Relaxed surfaces of GeAt2 (P-3m1)

Miller indices refer to the conventional cell with roughly a = 4.4 Å, c = 6.9 Å. A slab's termination, or an adsorbate's site, needn't be the most stable one. Unless it was free, the lattice is the bulk crystal's, which may come from another functional.

A (0001) slab (4 At and 2 Ge atoms), relaxed in r2SCAN+rVV10:
6
Lattice="4.315 0 0 -2.1575 3.7369 0 0 0 25.1619" pbc="T T F"
At 2.157 1.246 7.256
Ge 0 0 9.069
At 0 2.491 10.889
At 2.157 1.246 14.272
Ge 0 0 16.093
At 0 2.491 17.906

A (01-13) slab (16 At and 8 Ge atoms), relaxed in r2SCAN+rVV10:
24
Lattice="4.315 0 0 -2.1575 13.2352 0 0 0 30.152" pbc="T T F"
At 2.158 2.05 7.265
Ge 2.159 13.169 8.357
At 0.001 11.215 8.989
At 0.001 5.231 9.204
Ge 2.158 3.235 9.966
At 0.001 1.14 10.953
At 2.158 8.347 11.229
Ge 0.001 6.33 12.128
At 2.158 4.302 12.957
At 0 11.517 13.214
Ge 2.158 9.507 14.088
At 0 7.474 14.965
At 0 1.448 15.187
Ge 0 12.649 16.064
At 2.157 10.639 16.938
At 2.157 4.619 17.195
Ge -0.001 2.592 18.024
At 2.157 0.575 18.923
At -0.001 7.781 19.199
Ge 2.156 5.686 20.186
At -0.001 3.691 20.948
At 2.156 10.942 21.163
Ge -0.001 8.988 21.795
At 2.157 6.871 22.887

A (01-12) slab (12 At and 6 Ge atoms), relaxed in r2SCAN+rVV10 with the first 6 atoms held:
18
Lattice="4.315 0 0 0 10.264 0 0 0 28.2399" pbc="T T F"
At 2.157 7.592 12.373
Ge 0 5.442 12.839
At 2.157 3.292 13.306
At 0 0.049 14.934
Ge 2.157 8.163 15.401
At 0 6.013 15.867
At 2.157 2.217 7.276
Ge 0 10.185 7.916
At 2.157 8.144 8.137
At 0 4.917 9.778
Ge 2.157 2.813 10.158
At 0 0.569 10.703
At 2.157 2.772 17.537
Ge 0 0.528 18.082
At 2.157 8.688 18.462
At 0 5.462 20.103
Ge 2.157 3.42 20.324
At 0 1.124 20.964

A (10-13) slab (16 At and 8 Ge atoms), relaxed in r2SCAN+rVV10 with the first 14 atoms held:
24
Lattice="4.315 0 0 2.1575 13.2352 0 0 0 32.8004" pbc="T T F"
At 4.315 0.483 11.646
At 4.315 4.405 13.209
Ge 4.315 7.479 13.421
At 4.315 10.553 13.633
At 2.157 1.24 15.195
Ge 2.157 4.314 15.407
At 2.157 7.388 15.619
At 2.157 11.31 17.182
Ge 4.315 1.148 17.393
At 4.315 4.223 17.605
At 4.315 8.144 19.168
Ge 4.315 11.218 19.38
At 2.157 1.057 19.591
At 2.157 4.979 21.154
At 4.315 0.647 7.225
Ge 2.158 0.413 9.243
At 4.315 10.787 9.213
At 2.158 7.596 11.23
Ge 2.158 10.759 11.5
Ge 2.157 7.939 21.3
At 2.157 11.102 21.57
Ge 4.315 5.049 23.558
At 4.315 7.911 23.587
At 2.157 4.815 25.575
